Relaxed structures: amorphous Ge27S45Te28

A learned potential made each cell by melting and quenching, and DFT then relaxed it at 0 K.

A cell of the glass, with its volume free (Ge27S45Te28), relaxed in r2SCAN+rVV10:
100
Lattice="14.54 0 0 0 14.54 0 0 0 14.54" pbc="T T T"
Ge 0.878 9.95 0.025
S 0.695 7.707 0.053
Te 6.2 4.796 0.514
Te 9.264 10.209 0.892
S 5.386 11.191 1.102
S 9.65 2.918 1.162
Ge 13.698 0.313 1.445
Te 11.801 13.028 1.527
Te 7.45 0.185 1.561
Te 1.682 4.317 1.601
S 13.016 2.366 2.054
Ge 2.265 13.159 2.118
Ge 8.074 4.11 2.196
Ge 7.055 10.293 2.311
Te 1.485 10.698 2.44
Ge 5.798 12.919 2.484
S 9.339 5.918 2.66
Ge 10.959 2.114 2.832
S 0.87 0.179 2.908
S 12.749 5.924 2.869
S 6.368 8.257 2.953
S 4.751 5.405 3.387
Te 3.347 3.367 3.48
Ge 0.343 5.514 3.475
S 3.951 13.666 3.519
Te 10.373 14.263 3.546
Ge 8.167 7.333 3.902
S 1.707 7.213 4.047
S 7.06 11.79 3.985
S 7.361 3.021 4.05
S 9.839 8.762 4.214
S 10.819 3.164 4.798
Ge 12.325 4.791 4.753
S 13.171 9.023 4.84
Ge 6.227 4.718 4.916
S 14.437 4.234 5.255
S 10.627 11.511 5.476
Ge 0.645 8.409 5.603
S 7.394 6.401 5.77
S 2.263 9.908 5.984
S 11.249 5.988 6.288
Ge 9.674 9.671 6.28
S 12.553 14.197 6.499
S 4.86 4.193 6.584
Ge 12.452 7.822 6.592
S 8.833 14.239 6.618
S 7.559 9.731 6.872
S 5.456 0.813 7.033
Ge 10.693 13.084 7.032
S 1.438 13.294 7.084
S 14.464 7.453 7.495
Ge 1.435 11.12 7.669
S 8.186 3.027 7.824
S 5.357 12.106 7.78
Ge 5.983 2.798 7.901
S 10.95 8.845 7.915
Ge 13.911 13.195 7.947
S 13.8 10.959 8.138
Ge 8.739 0.943 8.463
Te 2.15 1.619 8.693
S 2.69 5.535 8.771
Ge 7.328 8.708 8.888
Ge 5.522 14.072 8.85
Te 8.012 6.226 9.091
S 5.106 8.709 9.145
S 10.711 12.296 9.115
S 10.711 1.501 9.315
Te 13.612 4.202 9.4
Ge 4.569 10.844 9.437
S 2.351 10.752 9.657
Ge 3.265 3.643 9.801
S 5.464 3.297 10.006
S 13.755 14.179 9.955
S 7.436 14.493 9.994
Ge 11.527 14.119 10.139
Ge 1.007 5.612 10.297
S 8.361 9.946 10.419
Te 3.46 14.502 10.391
Te 11.27 5.441 10.464
S 0.727 7.718 10.941
S 5.248 11.731 11.376
Te 8.749 6.583 11.799
Te 2.182 4.119 12.144
Ge 6.876 10.307 12.076
Te 12.001 9.213 12.282
S 10.968 13.971 12.274
Te 4.271 6.511 12.555
Te 7.739 4.167 12.838
Ge 2.047 7.883 12.764
Te 11.854 1.617 12.943
Te 12.49 5.19 13.003
S 2.556 10.045 13.064
Te 8.445 11.871 13.443
Te 14.406 0.708 13.49
Te 6.339 0.655 13.629
Te 6.028 8.427 13.643
Te 13.323 11.211 13.573
Te 11.133 7.318 14.132
Te 2.773 13.53 14.135
Te 3.857 1.513 14.371

A cell of the glass, with its volume free (Ge27S45Te28), relaxed in r2SCAN+rVV10:
100
Lattice="14.5147 0 0 0 14.5147 0 0 0 14.5147" pbc="T T T"
S 5.608 9.78 0.319
S 7.835 2.759 0.392
S 9.657 5.978 0.373
S 9.175 10.021 0.386
S 11.516 2.951 0.849
S 3.06 6.066 0.89
Ge 9.54 3.954 1.225
Ge 2.134 8.078 1.204
Te 5.214 14.329 1.298
S 8.992 13.65 1.538
S 6.398 6.327 1.603
Te 2.592 0.509 1.808
S 14.507 8.044 1.778
S 12.692 14.142 1.934
S 0.471 4.32 2.114
Ge 12.159 1.735 2.596
Ge 4.429 6.729 2.555
S 3.549 8.82 2.753
Ge 10.753 13.665 2.938
Ge 14.167 6.202 3.03
Te 4.328 2.872 3.055
S 11.961 6.173 3.316
S 8.969 4.146 3.382
Ge 7.708 5.987 3.381
Te 9.177 8.147 3.542
Te 6.369 1.135 3.8
Te 14.269 2.758 3.767
Te 1.368 12.217 3.853
S 10.525 1.123 4.003
Te 11.222 11.505 4.268
Te 7.201 9.891 4.421
Te 4.111 12.462 4.483
Ge 4.498 5.999 4.912
S 0.236 6.322 5.191
Te 0.549 9.981 5.161
S 7.635 13.254 5.238
Te 3.12 3.857 5.309
S 6.644 5.516 5.316
Ge 12.515 6.255 5.529
Ge 8.959 11.465 5.546
S 3.819 7.806 6.036
S 7.321 2.159 6.063
Te 9.196 7.132 6.592
Te 11.616 8.432 6.657
Te 11.372 4.264 6.806
Ge 8.023 0.253 6.861
Te 4.15 11.573 7.038
S 10.203 0.411 7.336
Te 13.422 2.495 7.257
Te 13.308 13.25 7.43
S 9.451 11.185 7.737
Te 3.899 1.262 7.758
Te 0.034 10.876 7.776
S 1.315 5.376 8.151
Ge 4.407 7.515 8.181
Ge 10.824 12.939 8.184
Te 2.535 13.477 8.262
S 6.106 8.904 8.67
S 7.14 14 8.797
Te 4.835 5.085 9
S 8.329 3.071 9.099
S 2.66 8.633 9.107
Ge -0.001 3.811 9.163
Te 9.242 6.712 9.436
S 13.732 7.88 9.385
Ge 1.258 7.025 9.644
Ge 7.38 4.983 9.819
Ge 7.035 1.424 9.868
S 4.844 1.981 9.909
S 1.253 2.338 10.258
S 12.849 4.735 10.279
S 10.647 13.275 10.416
Ge 5.788 9.05 10.861
S 11.035 9.632 10.996
Ge 13.119 8.861 11.291
S 4.56 10.83 11.545
Te 14.273 11.19 11.594
Ge 11.706 11.703 11.558
S 1.61 6.195 11.669
S 7.829 9.077 11.734
S 7.524 1.053 12.017
Ge 14.01 5.58 11.99
S 4.653 7.502 12.031
Te 3.692 0.243 12.113
S 7.173 4.888 12.122
S 10.367 3.56 12.283
Ge 1.04 2.526 12.499
Ge 9.677 5.823 12.562
Ge 8.318 2.99 12.749
S 12.86 7.279 12.889
S 7.633 12.432 13.089
Ge 4.155 9.359 13.2
Te 3.494 2.645 13.339
Te 14.297 0.391 13.371
S 14.172 3.988 13.498
Ge 7.397 10.26 13.578
S 11.488 12.519 13.651
S 2.05 9.417 13.916
Te 1.982 13.397 14.07
Ge 9.417 12.2 14.416

A cell of the glass, with its volume free (Ge27S45Te28), relaxed in r2SCAN+rVV10:
100
Lattice="14.5368 0 0 0 14.5368 0 0 0 14.5368" pbc="T T T"
Te 4.822 5.517 0.144
Te 11.535 14.403 0.222
Ge 10.876 8.405 0.744
S 10.46 10.595 0.713
Te 4.949 12.878 1.099
S 12.287 4.741 1.221
S 6.966 9.409 1.271
Te 13.593 1.179 1.436
Te 1.381 10.848 1.682
Te 8.489 1.847 1.758
S 6.28 5.938 2.02
Ge 8.69 10.596 2.062
Ge 5.273 10.553 2.221
Te 3.252 8.937 2.362
S 8.163 12.716 2.504
Te 5.899 1.796 2.689
S 10.819 7.745 2.868
Ge 12.347 6.119 2.967
Te 2.168 13.033 3.095
S 14.403 6.838 3.384
Ge 6.145 4.227 3.479
Te 10.095 1.729 3.997
S 9.096 10.036 4.216
Te 11.312 13.84 4.289
S 14.389 2.882 4.428
S 5.535 10.99 4.419
Ge 7.63 11.726 4.462
S 8.01 4.421 4.717
S 11.501 5.031 4.721
S 13.626 11.307 4.699
S 3.053 1.241 4.784
Te 7.996 6.843 4.839
Te 4.204 4.92 5.24
Ge 0.836 12.614 5.298
Ge 14.161 7.364 5.567
Ge 1.08 1.597 5.799
S 1.507 8.512 5.758
Ge 13.211 4.134 5.854
S 12.178 8.273 5.997
S 7.831 12.96 6.254
S 14.453 14.354 6.409
Ge 3.862 2.531 6.493
Ge 6.067 6.436 6.5
Ge 12.687 10.395 6.49
Ge 10.081 13.127 6.477
S 2.37 11.741 6.698
S 14.509 5.595 6.875
S 5.013 8.331 6.94
S 10.695 11.055 7.19
S 12.204 2.809 7.326
Ge 1.392 9.918 7.479
S 1.902 2.642 7.606
Te 5.865 1.748 7.776
S 6.834 5.27 8.248
Te 10.019 0.454 8.325
S 13.934 10.41 8.334
S 2.897 5.773 8.507
S 8.397 8.583 8.705
Ge 3.928 7.711 8.794
S 11.308 6.088 8.856
Te 4.027 14.298 9.096
S 5.957 11.039 9.205
Ge 11.916 3.977 9.264
S 2.587 9.42 9.291
Ge 7.178 6.968 9.653
Ge 7.815 10.24 10.106
Ge 6.084 13.082 10.075
Ge 8.519 13.745 10.059
S 13.919 3.613 10.237
S 9.479 11.712 10.229
Te 0.114 14.518 10.185
S 10.173 3.07 10.254
S 14.199 7.352 10.551
S 5.273 7.673 10.573
Te 2.888 4.759 10.791
Ge 12.022 6.89 10.806
Ge 2.166 12.913 10.778
Te 12.767 12.723 11.051
Ge 0.403 5.357 11.228
S 8.351 6.053 11.311
S 10.987 8.788 11.347
Te 0.817 10.758 11.876
S 7.589 9.55 12.245
Te 11.093 1.704 12.282
Ge 9.102 7.935 12.252
S 6.169 12.819 12.315
Te 8.612 0.52 12.352
S 11.571 5.351 12.384
Te 3.332 9.822 12.722
S 2.605 13.671 12.936
Te 4.607 1.383 13.122
Te 6.135 3.761 13.051
Te 0.136 1.384 13.321
Ge 4.209 12.177 13.272
S 0.478 5.546 13.497
Te 2.356 2.995 13.653
Te 13.42 12.381 13.678
Ge 12.914 6.016 14.029
S 9.267 7.191 14.356
S 12.935 8.206 14.457

A cell of the glass, with its volume free (Ge27S45Te28), relaxed in r2SCAN+rVV10:
100
Lattice="14.6162 0 0 0 14.6162 0 0 0 14.6162" pbc="T T T"
S 1.833 6.658 0.023
Ge 10.715 10.662 0.09
Ge 12.798 7.97 0.323
S 2.072 12.304 0.405
S 10.644 8.54 0.727
Te 14.35 9.882 0.936
Ge 10.491 13.974 0.89
S 9.655 3.831 0.964
Ge 1.784 14.452 0.982
S 0.935 3.629 1.125
S 3.536 9.33 1.086
S 3.774 0.821 1.2
S 5.762 12.249 1.419
S 12.93 6.103 1.53
S 8.378 14.463 1.518
Ge 0.555 5.798 1.658
Ge 3.687 11.474 1.721
S 5.996 3.148 1.83
S 11.14 12.027 1.801
S 11.492 0.93 2.144
S 4.191 5.947 2.174
Ge 7.98 3.984 2.398
S 0.335 0.193 2.594
Ge 3.582 7.993 2.852
Ge 0.773 2.403 3
Ge 9.506 0.842 3.163
S 7.766 6.05 3.246
Ge 14.21 9.414 3.461
Ge 5.635 12.681 3.61
Ge 5.61 6.11 3.926
S 0.247 11.518 3.9
S 3.517 11.963 3.891
Te 1.275 7.339 4.031
S 8.693 2.709 4.108
Te 3.051 2.597 4.221
Te 13.399 3.48 4.234
S 6.051 0.168 4.264
S 5.152 8.276 4.428
S 9.773 14.037 4.849
Te 12.053 9.073 4.851
S 7.025 11.66 5.017
Te 10.903 5.073 5.37
Te 12.591 1.208 5.545
Ge 7.649 13.772 5.477
Te 5.421 4.438 6.001
Ge 0.792 11.715 6.079
Te 2.086 14.012 6.264
Te 12.695 6.905 6.363
Te 1.791 2.878 6.646
Te 8.754 8.49 6.643
Te 2.329 9.597 6.551
Te 8.464 5.212 6.903
Te 9.531 11.123 7.098
S 13.557 11.698 7.345
Te 3.203 5.269 7.356
S 7.982 14.537 7.519
Te 11.927 2.478 7.879
S 5.158 12.262 7.99
Te 0.724 8.342 8.364
Te 4.603 1.671 8.615
Ge 6.121 14.128 8.702
Te 1.517 13.765 8.939
Te 5.248 8.13 9.045
Ge 7.887 8.133 9.082
Ge 13.994 10.471 9.19
Ge 10.307 10.644 9.485
Te 8.732 5.703 9.578
S 12.104 9.341 9.731
Te 3.43 11.86 9.685
Te 13.098 0.971 9.831
Te 0.895 2.311 10.131
S 12.415 5.102 10.054
S 6.063 2.752 10.232
S 10.489 12.754 10.293
S 8.663 9.598 10.601
S 7.026 13.917 10.755
Ge 14.265 4.333 11.149
S 1.331 5.777 11.162
Te 0.401 11.685 11.231
Ge 5.977 1.042 11.647
Te 4.675 7.463 11.668
Te 2.466 9.286 11.924
Ge 11.448 4.57 11.979
S 3.952 0.199 12.061
S 9.783 3.063 12.077
Ge 10.606 12.442 12.474
Ge 0.887 7.339 12.72
S 13.285 7.657 12.747
S 10.284 6.253 12.902
S 13.242 3.861 13.087
S 12.199 11.007 13.073
S 10.966 14.453 13.381
S 3.842 3.613 13.472
S 6.896 5.233 13.479
S 7.011 1.521 13.562
Ge 9.001 4.555 13.56
S 8.915 11.471 13.611
S 1.089 0.901 13.742
Ge 3.25 1.472 13.712
Ge 5.925 3.36 14.202

A cell of the glass, with its volume free (Ge27S45Te28), relaxed in r2SCAN+rVV10:
100
Lattice="14.3881 0 0 0 14.3881 0 0 0 14.3881" pbc="T T T"
Te 3.586 0.865 0.409
Te 0.53 3.731 0.491
Te 12.412 4.828 0.846
Te 2.436 5.729 0.948
Ge 13.27 13.768 0.91
Te 4.849 8.141 1.121
Te 9.295 6.832 1.303
S 8.954 0.554 1.525
Te 0.117 7.879 1.72
S 12.58 9.413 1.971
S 0.494 0.409 2.137
S 5.943 4.963 2.357
Ge 6.899 7.031 2.366
S 11.934 12.776 2.39
Ge 2.399 12.211 2.774
Ge 10.653 0.153 2.9
S 11.714 2.109 2.923
Ge 10.889 8.273 2.87
S 4.83 11.118 3.137
Ge 4.738 8.884 3.609
S 9.61 9.981 3.6
Ge 13.667 1.462 3.734
S 5.932 1.85 3.823
Te 2.524 3.165 3.76
Te 11.877 6.273 4.244
Ge 6.491 3.969 4.255
S 1.067 11.06 4.346
S 3.187 13.853 4.285
S 0.225 3.369 4.433
S 8.69 4.133 4.443
Te 0.077 7.16 4.381
S 6.673 8.036 4.373
S 9.702 14.048 4.83
S 3.09 8.106 4.911
Ge 4.628 12.403 5.025
S 13.405 0.057 5.451
S 12.18 11.077 5.704
S 6.553 13.236 5.724
Ge 10.195 10.039 5.76
Ge 2.323 10.058 5.822
Ge 6.093 1.013 5.895
Ge 11.32 0.475 6.129
S 5.432 4.665 6.092
Ge 3.616 3.29 6.17
S 11.182 2.698 6.365
Ge 8.987 3.278 6.495
S 10.019 7.94 6.561
S 4.22 10.923 6.599
S 4.222 1.317 7.078
S 8.696 10.974 7.128
S 7.803 1.532 7.246
S 1.145 9.441 7.65
S 2.347 4.331 7.679
Ge 12.345 12.031 7.721
S 6.491 8.118 7.904
Ge 8.591 8.896 8.006
S 14.371 12.938 8.03
Te 12.956 5.933 8.114
S 11.014 13.821 8.072
Te 8.954 5.114 8.296
Ge 1.138 11.298 8.941
Te 1.501 2.444 8.959
S 11.903 10.307 9.029
Te 12.854 3.098 9.067
S 3.023 12.439 9.251
Te 9.903 3.17 9.936
Ge 5.963 8.846 9.955
Te 0.102 6.949 10.052
S 6.194 11.112 10.07
Te 9.711 8.065 10.213
S 3.734 8.815 10.184
Te 5.745 5.115 10.541
Ge 4.042 11.012 10.632
S 9.187 11.843 10.691
Te 5.152 0.398 10.779
S 0.492 10.641 10.996
Ge 11.353 11.223 11.008
S 12.379 13.225 11.242
Te 3.199 4.7 11.507
S 1.246 0.08 11.621
Te 13.824 3.479 11.599
Ge 7.596 8.137 11.684
Ge 0 12.63 11.998
Te 12.587 7.208 12.086
S 9.029 0.832 12.303
Ge 3.305 14.013 12.486
Te 11.267 4.042 12.722
Ge 6.871 0.367 12.776
Te 7.197 5.818 12.789
Te 2.566 6.994 12.843
Ge 8.473 11.573 12.776
Te 12.033 9.726 13.03
Te 3.463 11.485 13.095
S 7.79 9.544 13.427
S 6.774 12.724 13.669
S 12.133 0.823 14.02
S 10.194 12.052 14.141
Ge 10.061 14.306 14.082
S 0.139 12.235 14.241
Te 5.935 2.201 14.357

A cell of the glass, with its volume free (Ge27S45Te28), relaxed in r2SCAN+rVV10:
100
Lattice="14.4849 0 0 0 14.4849 0 0 0 14.4849" pbc="T T T"
Ge 7.848 7.548 0.197
S 12.374 4.719 0.258
Te 1.973 4.324 0.429
S 7.481 0.076 0.453
Ge 7.162 4.221 0.495
Ge 5.526 1.132 0.568
S 5.808 11.383 0.596
S 3.601 8.392 0.849
S 11.728 9.065 0.776
S 9.19 3.354 0.923
Ge 3.965 12.543 1.09
Te 0.456 0.559 1.321
Ge 13.743 8.29 1.314
S 6.742 6.161 1.528
S 8.5 9.275 1.465
S 5.566 3.116 1.593
Ge 8.724 1.346 1.794
S 10.646 0.25 1.881
S 0.288 10.179 1.857
S 4.29 0.029 2.064
Ge 12.088 5.429 2.35
Ge 2.389 9.616 2.305
Ge 10.376 8.46 2.409
S 10.054 6.279 2.662
S 3.059 11.645 2.928
S 13.719 6.82 3.007
S 8.572 12.121 3.111
S 11.933 3.58 3.553
Ge 10.293 13.421 3.694
Te 13.796 0.477 3.807
S 7.754 1.525 3.813
S 2.498 8.033 3.88
Te 6.362 9.21 3.983
Te 2.191 2.466 4.129
Te 12.641 12.443 4.104
Ge 8.519 10.527 4.686
Te 10.862 9.393 4.758
Te 7.711 4.355 4.99
Ge 9.266 0.578 5.226
Ge 10.414 3.915 5.231
S 5.493 12.663 5.24
Te 3.765 4.329 5.41
Ge 1.745 8.739 5.889
Te 4.921 10.386 6.012
S 10.854 1.877 6.101
Te 5.423 2.387 6.346
Te 1.533 11.3 6.326
Te 3.05 0.5 6.413
Te 7.657 6.663 6.491
S 14.392 7.678 6.561
S 8.575 11.229 6.803
Te 11.261 5.731 6.89
Ge 6.966 12.793 6.894
S 3.464 7.738 6.953
S 8.027 0.26 7.091
Te 0.775 1.92 7.325
Te 13.602 11.282 7.721
S 8.683 3.264 8.547
Te 12.689 3.985 8.464
Ge 14.091 8.862 8.469
Ge 7.713 5.272 8.721
S 5.937 12.357 8.803
Ge 4.224 13.878 8.801
S 1.627 5.398 8.994
Ge 2.685 7.364 9.041
Te 5.264 4.658 9.294
Te 12.078 7.737 9.643
S 5.189 1.233 9.669
Ge 10.56 3.081 9.759
S 1.439 9.041 9.776
S 11.007 0.915 9.944
Te 0.197 1.439 10.017
S 8.578 6.605 10.309
S 2.756 12.97 10.305
Te 4.888 7.175 10.37
Ge 9.076 14.252 10.509
Te 10.152 11.263 10.59
S 2.094 2.488 11.035
Ge 1.609 4.678 11.14
Ge 5.995 0.624 11.639
S 8.047 1.413 11.748
Te 12.014 9.461 11.706
S 13.977 4.937 11.818
S 10.492 3.875 11.879
Ge 8.798 5.295 12.107
S 3.899 10.066 12.055
Ge 3.931 12.306 12.057
S 6.074 12.922 12.103
Te 13.028 13.29 12.574
S 6.82 4.465 12.771
Te 3.273 5.732 12.85
Te 10.307 12.722 12.888
S 4.569 1.544 13.1
S 6.582 8.496 13.119
S 9.624 6.688 13.649
Te 13.19 1.242 13.782
S 2.618 12.825 13.819
S 0.141 7.66 13.884
Ge 14.358 5.425 13.969
Ge 4.895 9.655 14.019
